Relaxed surfaces of Ta8S7Se7 (R3)

Miller indices refer to the conventional cell with roughly a = 8.9 Å, c = 19.0 Å. A slab's termination, or an adsorbate's site, needn't be the most stable one. Unless it was free, the lattice is the bulk crystal's, which may come from another functional.

A (0001) slab (28 S, 28 Se and 32 Ta atoms), relaxed in r2SCAN+rVV10 with the first 30 atoms held:
88
Lattice="8.9775 0 0 0 15.5494 0 0 0 27.1476" pbc="T T F"
Se 1.937 0.368 12.235
Se 7.69 1.493 12.235
Se 4.489 2.592 12.242
Se 3.839 5.913 12.235
Se 6.425 8.143 12.235
Se 3.202 9.268 12.235
Se 0 10.366 12.242
Se 8.328 13.688 12.235
Se 1.38 3.57 12.294
Se 6.89 4.795 12.294
Se 0.707 7.185 12.294
Se 5.869 11.344 12.294
Se 2.401 12.57 12.294
Se 5.196 14.96 12.294
Ta 0 5.183 13.574
Ta 4.489 12.958 13.574
S 0 0 15.11
S 4.489 7.775 15.11
S 5.759 1.124 15.196
S 2.583 2.226 15.196
S 8.307 3.342 15.161
S 5.125 4.425 15.196
S 1.93 5.523 15.161
S 7.718 6.684 15.161
S 1.27 8.899 15.196
S 7.071 10 15.196
S 3.819 11.117 15.161
S 0.636 12.2 15.196
S 6.418 13.298 15.161
S 3.229 14.459 15.161
Ta 8.942 0.005 8.071
S 2.074 0.356 8.929
S 7.593 1.667 8.909
S 8.241 13.537 8.924
S 4.474 2.609 8.962
S 0.007 10.346 8.963
S 2.579 12.596 9.047
S 5.14 14.791 9.047
S 1.266 3.715 9.053
S 7.045 4.851 9.077
S 3.81 5.924 9.05
S 0.66 7.026 9.092
S 6.438 8.122 9.054
S 3.233 9.29 9.05
S 5.737 11.46 9.075
Ta 5.728 1.153 10.524
Ta 2.606 2.235 10.526
Ta 5.077 4.409 10.519
Ta 4.496 7.771 10.532
Ta 1.292 8.957 10.519
Ta 7.114 9.982 10.517
Ta 0.63 12.16 10.524
Ta 8.346 3.4 10.603
Ta 1.898 5.516 10.607
Ta 7.736 6.657 10.6
Ta 3.82 11.149 10.602
Ta 6.349 13.302 10.602
Ta 3.259 14.395 10.601
Ta 8.975 -0.001 10.684
Ta 5.755 6.415 16.632
Ta 5.186 9.603 16.646
Ta 7.131 15.115 16.635
Ta 3.823 0.72 16.741
Ta 0.617 1.82 16.654
Ta 6.277 2.925 16.704
Ta 3.154 4.073 16.743
Ta 8.963 5.17 16.708
Ta 2.553 7.404 16.662
Ta 8.353 8.533 16.696
Ta 1.874 10.755 16.695
Ta 7.741 11.816 16.693
Ta 4.481 12.962 16.703
Ta 1.256 14.055 16.66
Se 3.854 11.092 18.339
Se 8.242 3.298 18.372
Se 1.878 5.576 18.403
Se 7.699 6.693 18.368
Se 4.45 7.873 18.362
Se 1.289 8.876 18.389
Se 7.053 9.994 18.395
Se 0.653 12.223 18.41
Se 6.431 13.238 18.365
Se 3.165 14.404 18.392
Se 0.02 15.512 18.368
Se 5.892 0.627 18.509
Se 2.378 2.2 18.527
Se 5.077 4.935 18.502
Ta 4.76 2.646 18.9

A (2-1-13) slab (21 S, 21 Se and 24 Ta atoms), relaxed in r2SCAN+rVV10 with the first 24 atoms held:
66
Lattice="8.0229 0 0 3 14.7159 0 0 0 25.4218" pbc="T T F"
S 2.857 8.038 10.731
Ta 3.8 10.342 11.147
Se 4.607 14.641 11.07
S 9.474 11.062 11.273
Se 8.167 2.788 11.61
Ta 10.424 13.301 11.65
S 8.016 14.049 11.779
Ta 5.924 1.631 12.113
Se 6.725 5.806 12.13
S 3.583 2.411 12.332
Ta 5.835 12.945 12.397
Se 5.285 8.858 12.644
Ta 4.502 4.656 12.747
S 2.162 5.414 12.843
Ta 3.007 7.715 13.199
S 8.682 8.44 13.305
Se 3.816 11.846 13.324
Se 7.452 0.194 13.664
Ta 9.618 10.677 13.715
S 7.266 11.488 13.876
Se 6.152 3.133 14.148
Ta 8.225 13.761 14.248
S 5.857 14.539 14.351
Se 4.607 6.426 14.691
Se 7.217 8.981 6.548
Se 1.584 6.383 6.678
Se 6.16 12.308 7.472
S 6.447 4.676 7.613
Se 1.447 1.897 7.785
Ta 8.747 4.244 7.839
Ta 7.331 6.921 8.074
S 4.866 7.564 8.158
Ta 5.86 9.857 8.507
S 3.499 10.564 8.709
Ta 2.806 6.412 8.9
S 10.273 13.604 9.123
Ta 4.553 12.667 9.29
S 5.645 1.921 9.629
Ta 7.913 1.219 9.66
Se 8.774 5.536 9.95
Se 7.443 8.484 10.043
Ta 6.608 4.207 10.095
S 4.237 4.985 10.251
Ta 5.209 7.257 10.64
Se 6.232 11.252 10.625
S 1.496 2.817 14.647
Ta 3.851 2.088 14.789
S 8.038 5.831 15.245
Ta 2.398 5.054 15.261
Se 3.115 9.28 15.27
Ta 8.875 8.193 15.737
S 6.562 8.838 15.763
Se 9.687 12.319 15.788
Ta 5.711 4.685 16.088
Ta 7.622 10.843 16.298
Se 5.275 0.529 16.443
Ta 5.967 14.425 16.714
Ta 1.516 2.543 16.975
Se 3.747 3.574 17.081
S 5.827 12.159 17.179
S 7.247 3.03 17.27
Ta 8.354 5.181 17.481
Se 2.305 6.67 17.452
Se 9.063 9.793 17.921
S 6.183 6.017 18.011
S 1.724 0.672 18.419

A (01-12) slab (14 S, 14 Se and 16 Ta atoms), relaxed in r2SCAN+rVV10 with the first 19 atoms held:
44
Lattice="8.0229 0 0 0 8.9775 0 0 0 27.9528" pbc="T T F"
S 6.007 7.718 11.638
Ta 0.165 0 11.758
Ta 4.404 2.607 12.049
Se 2.184 1.38 12.163
S 6.757 1.93 12.524
Se 2.856 4.489 12.876
Ta 5.099 5.75 12.87
S 7.439 5.125 13.384
Se 3.571 7.69 13.71
Ta 5.798 0 13.781
S 0.143 8.307 14.189
Se 4.298 1.937 14.568
Ta 6.52 3.238 14.669
S 0.838 2.583 15.063
Se 4.871 5.196 15.338
Ta 7.222 6.367 15.499
S 1.549 5.759 15.904
Ta 8.016 0.621 16.316
Se 5.738 8.328 16.27
S 2.74 0.689 7.398
Se 1.673 3.977 8.757
Ta 1.866 8.131 8.846
S 3.973 6.965 9.07
Se 7.897 0.721 9.318
Ta 2.383 1.74 9.61
S 4.686 1.273 10.003
Ta 3.128 5.105 10.438
S 5.414 4.48 10.744
Se 1.33 6.829 11.099
Ta 3.609 8.331 11.206
S 2.345 8.948 16.773
Se 6.395 2.462 17.152
Ta 0.598 3.857 17.18
S 2.971 3.219 17.351
Ta 4.997 4.518 17.905
Ta 1.348 7.038 17.999
Se 7.147 5.822 18.106
S 3.733 6.449 18.283
Ta 1.856 1.518 18.584
Se 7.876 0.005 18.909
Ta 2.686 4.537 19.456
Se 0.514 3.21 19.852
S 4.803 3.713 20.141
Se 1.569 6.526 20.539

A (20-25) slab (28 S, 28 Se and 32 Ta atoms), relaxed in r2SCAN+rVV10 with the first 33 atoms held:
88
Lattice="8.9775 0 0 -4.4887 17.8301 0 0 0 25.5035" pbc="T T F"
S -0.636 7.606 10.778
Ta -1.878 9.729 10.879
Ta 6.371 0.35 11.212
Se 7.041 2.871 11.18
S 3.219 16.096 11.181
S 2.559 6.784 11.507
Ta 1.251 8.94 11.626
Se 2.087 11.435 11.594
S -2.583 15.295 11.938
Se 1.287 2.053 11.953
Ta -3.861 17.394 12.061
S 5.748 5.941 12.305
Se 5.138 10.581 12.319
Ta 4.489 8.092 12.396
Se 4.489 1.26 12.713
S 0.67 14.46 12.679
Ta -0.621 16.592 12.712
Ta 0 12.031 12.791
S 0 5.113 13.016
Ta -1.261 7.221 13.143
Se -0.707 9.697 13.236
Se 7.597 0.585 13.422
S 3.853 13.696 13.449
Ta 2.611 15.819 13.549
S 3.219 4.355 13.851
Ta 1.882 6.44 13.882
Se 2.552 8.961 13.851
S -1.93 12.874 14.178
Ta -3.238 15.03 14.296
Se -2.401 17.525 14.264
S 6.395 3.555 14.608
Se 5.776 8.143 14.623
Ta 5.116 5.654 14.731
Se -3.079 13.328 6.684
Se 3.291 15.46 7.26
Se 1.094 12.733 7.551
Se 0.317 3.179 7.724
S 4.364 10.577 7.672
Ta 3.621 12.876 7.836
S 3.775 1.863 7.902
Se 2.936 6.045 7.935
S -1.221 9.932 8.454
Ta 2.525 3.705 8.606
Se 6.494 5.237 8.631
Ta -2.753 11.825 8.587
S 6.811 0.956 8.689
Ta 3.7 16.96 9.099
Ta 5.569 2.974 9.193
S 1.883 9.128 9.228
Ta 0.711 11.194 9.426
S -3.072 17.614 9.616
Ta -0.031 1.81 9.763
Ta 4.466 5.882 9.878
S 5.157 8.325 10.01
Ta 3.829 10.452 10.068
Se 4.5 13.016 10.099
S -0.019 16.891 10.323
Ta 3.239 1.223 10.456
Se -1.289 12.391 10.612
Se 3.712 3.704 10.856
S 1.321 11.985 14.886
Se 0.66 16.674 14.996
Ta 0.019 14.162 15.078
S 0.756 2.803 15.187
Ta -0.607 4.894 15.438
Se 0.024 7.37 15.412
Ta 0.008 0.421 15.613
S 4.524 11.217 15.567
Ta 3.196 13.358 15.812
Se 3.797 15.84 15.885
Ta 2.573 4.167 16.152
Se 3.201 6.611 16.183
Ta -2.645 12.71 16.446
Se -1.91 15.097 16.59
Ta 5.803 3.479 16.808
S 6.96 1.295 16.961
Se 6.46 5.817 17.072
Ta 0.711 11.79 17.136
Ta -0.012 2.477 17.405
Se 1.255 14.177 17.433
S 1.191 0.497 17.686
S 3.753 2.774 17.671
S -1.439 11.166 17.671
Se 0.688 4.895 17.776
Ta 3.94 10.861 17.81
Se 4.499 13.252 18.242
S 1.787 10.13 18.344
S 5.184 9.377 18.794

A (0001) slab (14 S, 14 Se and 16 Ta atoms), relaxed in r2SCAN+rVV10 with the first 22 atoms held:
44
Lattice="8.9775 0 0 -4.4887 7.7747 0 0 0 25.8679" pbc="T T F"
Ta 5.75 1.147 10.526
Ta 2.607 2.222 10.526
Ta 5.11 4.406 10.526
Ta 0 0 10.581
Ta -0.627 3.377 10.603
Ta 1.878 5.543 10.603
Ta -1.251 6.63 10.603
Se 1.937 0.368 12.235
Se 7.69 1.493 12.235
Se 4.489 2.592 12.242
Se 3.839 5.913 12.235
Se 1.38 3.57 12.294
Se -2.087 4.795 12.294
Se 0.707 7.185 12.294
Ta 0 5.183 13.574
S 0 0 15.11
S 5.759 1.124 15.196
S 2.583 2.226 15.196
S -0.67 3.342 15.161
S 5.125 4.425 15.196
S 1.93 5.523 15.161
S -1.26 6.684 15.161
Ta 0 0 7.979
S 2.083 0.358 8.922
S 7.626 1.625 8.922
S 3.757 5.792 8.922
S 4.489 2.592 8.974
S 1.262 3.703 9.058
S -1.913 4.83 9.058
S 0.651 7.016 9.058
Ta 3.869 0.767 16.704
Ta 0.66 1.82 16.661
Ta 6.379 2.968 16.704
Ta 3.218 4.04 16.704
Ta 0 5.183 16.702
Ta -3.242 6.293 16.661
Ta 2.582 7.436 16.661
Se 0 0 18.368
Se 5.782 1.098 18.398
Se 2.549 2.219 18.398
Se -0.635 3.321 18.361
Se 5.136 4.458 18.398
Se 1.931 5.564 18.361
Se -1.295 6.665 18.361

A (11-23) slab (21 S, 21 Se and 24 Ta atoms), relaxed in r2SCAN+rVV10 with the first 25 atoms held:
66
Lattice="8.0229 0 0 -3 14.7159 0 0 0 25.4238" pbc="T T F"
S 4.439 11.79 10.733
Ta 0.599 5.653 11.07
Se -0.816 7.871 11.125
S 3.757 8.519 11.234
Ta 5.188 6.444 11.311
Ta -0.007 2.35 11.612
Se 6.415 4.32 11.668
S 3.007 5.243 11.709
Se 5.738 1.169 12.082
S 2.341 1.939 12.219
Ta 4.222 13.779 12.167
Se 1.871 12.643 12.492
Ta 3.52 10.581 12.67
S -1.451 13.386 12.783
Se 1.298 9.35 13.102
Ta 2.798 7.26 13.162
S 5.86 10.141 13.295
Ta 2.099 3.939 13.631
Se 0.571 6.054 13.616
S 5.166 6.812 13.806
Ta 1.404 0.732 14.147
Se -0.144 2.788 14.145
S 4.439 3.575 14.353
Ta -2.401 12.153 14.691
Se 4.207 14.371 14.746
Se -0.912 8.81 6.816
Se 2.303 0.953 6.983
S 6.978 1.939 7.659
Se -1.752 12.32 7.668
Ta 0.53 13.552 7.753
S 2.953 13.505 7.936
Ta -2.72 14.646 7.896
Ta 0.133 10.658 8.163
S 2.4 10.179 8.554
Se 5.125 6.035 8.682
Ta -0.676 7.285 8.743
S 1.599 6.826 9.091
Ta 6.563 3.938 9.184
Se 4.341 2.791 9.347
Ta 5.856 0.747 9.545
S 0.886 3.628 9.673
Ta 2.091 12.175 10.022
Se 0.548 14.296 10.073
S 0.213 0.303 10.231
Ta 1.413 8.905 10.537
Se -0.178 10.976 10.572
S 3.755 0.259 14.557
S -0.06 11.751 15.032
Ta 2.083 12.933 15.066
Ta 4.969 8.843 15.192
Se 3.432 10.842 15.266
S -0.624 8.609 15.55
Ta 4.265 5.636 15.682
Se 2.735 7.624 15.789
Ta 3.403 2.11 16.052
Se 2.126 4.366 16.338
Ta -0.132 13.792 16.582
Se 1.228 1.134 16.757
Ta -0.64 10.628 17.058
S 5.875 5.426 17.424
Se -2.244 12.557 17.39
Ta -1.366 7.659 17.505
S 1.398 12.093 17.525
S 4.512 0.725 17.579
Se 4.989 9.375 17.786
S 0.211 8.898 18.679

A (3-1-24) slab (35 S, 35 Se and 40 Ta atoms), relaxed in r2SCAN+rVV10 with the first 44 atoms held:
110
Lattice="8.0229 0 0 -2.0228 21.5232 0 0 0 27.3317" pbc="T T F"
Ta 5.835 13.957 11.519
Se 1.607 0.9 12.401
Se 5.285 9.97 12.449
Se 2.429 16.107 12.437
Se 1.129 19.086 12.42
Se 0.144 3.812 12.451
Se 6.725 6.874 12.456
Se 3.816 13.029 12.618
Ta 5.924 2.757 13.142
S 5.016 0.435 13.199
S 3.583 3.562 13.226
S 2.162 6.608 13.225
Ta 3.007 8.936 13.189
S 0.659 9.669 13.172
Ta 1.596 11.943 13.199
S -0.757 12.77 13.221
Ta 0.202 15.073 13.206
S 5.857 15.856 13.177
Ta -1.222 18.198 13.2
S 4.451 18.929 13.203
Ta 5.401 21.2 13.198
Ta 4.502 5.844 13.258
Ta 0.812 20.974 13.994
Se 7.452 1.601 14.912
Se 6.152 4.579 14.895
Se 4.607 7.917 14.876
Se 3.144 10.829 14.927
Se 1.702 13.891 14.931
Se 0.262 16.987 14.925
Se -1.207 20.046 15.093
Ta 0.901 9.774 15.617
S 3.659 16.686 15.647
Ta 5.225 0.566 15.682
S 2.857 1.35 15.652
Ta 3.8 3.691 15.675
S 1.451 4.422 15.678
Ta 2.401 6.694 15.673
S -0.007 7.452 15.674
S 6.583 10.579 15.702
Ta -0.52 12.862 15.733
S 5.162 13.625 15.7
Ta 6.007 15.953 15.664
Ta 4.596 18.96 15.675
S 2.243 19.787 15.697
Se 3.09 18.128 6.501
Se 1.617 21.486 6.555
Se 2.842 4.92 7.203
Se 1.338 8.214 7.233
S -0.031 1.849 8.106
S 6.652 4.928 8.092
S 4.993 7.763 8.115
S 3.655 11.049 8.148
S 2.232 14.119 8.138
Ta 1.46 19.428 8.202
Ta 2.711 16.546 8.31
S 0.419 17.147 8.314
Ta 2.162 0.731 8.354
S -0.896 20.12 8.359
Ta 0.857 4.08 8.506
Ta -0.643 7.28 8.488
Ta 5.81 9.96 8.662
Ta 2.727 6.823 8.771
Ta 4.465 13.276 8.826
Se 4.673 15.595 9.823
Se 3.063 18.398 9.938
Se 2.436 2.812 9.977
Se 6.36 12.024 9.981
Se 1.769 21.298 9.973
Se 0.916 6.043 10.245
Se -0.426 9.077 10.188
Ta 0.045 1.928 10.691
S 5.744 2.686 10.66
Ta 6.684 4.99 10.654
S 4.28 5.729 10.704
Ta 5.213 8.041 10.698
S 2.842 8.814 10.673
Ta 3.839 11.156 10.708
S 1.475 11.901 10.72
Ta 2.449 14.184 10.711
S 0.005 14.915 10.727
Ta 0.852 17.241 10.728
S -1.475 18.073 10.795
Ta -0.525 20.35 10.79
S 5.163 21.141 10.758
Ta 5.951 6.572 16.638
Ta 1.882 12.155 16.852
Se 5.304 2.448 17.417
Se 2.496 8.689 17.391
Se -0.413 14.787 17.445
Se 6.083 17.817 17.484
Se 3.852 5.573 17.572
Se 4.659 20.891 17.57
Ta -0.745 10.793 17.944
S 0.662 2.297 18.03
S 7.302 5.265 18.008
S 2.974 14.216 18.022
Ta 3.989 16.478 18.041
Ta 2.518 19.745 18.025
Ta 1.626 4.504 18.101
Ta 0.368 7.52 18.093
Ta 5.361 13.77 18.1
Ta 2.929 1.775 18.204
S 6.169 8.482 18.218
S 0.851 21.036 18.954
Se 1.27 11.487 19.184
S 5.528 11.744 19.245
S 2.406 17.789 19.231
Se 5.425 15.552 19.89
Se 3.254 3.344 19.982
Se 1.451 6.378 19.995

A (10-11) slab (28 S, 28 Se and 32 Ta atoms), relaxed in r2SCAN+rVV10 with the first 32 atoms held:
88
Lattice="8.0229 0 0 -2.0228 14.8817 0 0 0 29.2199" pbc="T T F"
S 1.451 7.162 12.34
S 4.451 14.603 12.34
Ta 2.835 1.914 12.406
Ta 5.835 9.355 12.406
Se -0.571 4.247 12.557
Ta 3.8 6.472 12.581
Se 2.429 11.688 12.557
Ta -1.222 13.913 12.581
S 2.857 4.257 13.338
S 5.857 11.697 13.338
Ta 5.225 3.527 13.626
Ta 0.202 10.968 13.626
Se 0.816 1.404 13.751
Se 3.816 8.845 13.751
S 4.266 1.36 14.407
S -0.757 8.801 14.407
Se 5.285 5.904 14.61
Se 0.262 13.345 14.61
Ta 6.618 0.574 14.661
Ta 1.596 8.014 14.661
S 0.659 5.86 15.391
S 3.659 13.301 15.391
Se 6.725 2.987 15.646
Se 1.702 10.428 15.646
Ta 3.007 5.175 15.651
Ta 6.007 12.616 15.651
S 2.162 2.992 16.46
S 5.162 10.433 16.46
Se 0.144 0.098 16.66
Ta 4.502 2.282 16.745
Se 3.144 7.538 16.66
Ta -0.52 9.723 16.745
Se 0.021 4.096 6.254
Se 1.975 0.554 7.143
Se 5.412 7.703 7.381
Ta 6.534 5.488 7.653
Ta 1.044 13.382 7.92
S 0.363 11.131 8.122
S 5.373 3.605 8.407
Ta -0.241 3.118 8.589
Ta 2.599 10.535 8.921
Se 3.141 13.075 9.136
S 2.088 8.228 9.239
S 7.152 0.87 9.294
Se 0.111 5.497 9.495
Ta 1.495 0.092 9.632
Ta 4.47 7.651 9.705
Se 1.692 2.676 10.248
S 3.514 5.518 10.316
Se 4.662 10.208 10.317
S -1.521 12.903 10.324
Ta 0.857 12.104 10.542
Ta 5.862 4.733 10.568
S 5.027 2.533 11.376
S -0.023 9.958 11.361
Se 6.162 7.037 11.549
Se 1.172 14.484 11.529
Ta 7.443 1.846 11.573
Ta 2.429 9.296 11.55
S 3.616 0.11 17.429
S 6.56 7.53 17.353
Se 4.621 4.8 17.632
Se -0.407 12.14 17.635
Ta 3.922 14.188 17.644
Ta 0.879 6.789 17.656
S -0.015 4.596 18.324
S 2.986 12.056 18.447
Se 6.152 1.625 18.734
Ta 2.385 3.886 18.684
Ta 5.391 11.268 18.693
Se 1.053 9.133 18.806
Ta 6.641 8.517 19.544
S 4.412 9.174 19.477
S 1.497 1.841 19.576
Ta 5.854 3.867 19.614
Ta 3.741 1.07 19.677
Se 5.406 13.639 19.825
Se 2.271 6.208 19.888
Ta 0.898 11.499 19.867
S 0.696 13.786 20.245
Ta -0.134 5.695 20.507
Ta 3.064 13.282 20.679
Se 3.8 3.487 20.929
Se -1.231 10.791 20.949
S 7.211 3.741 21.559
S 6.843 7.406 21.634
S 2.402 11.208 21.649
Se 5.005 0.448 21.973
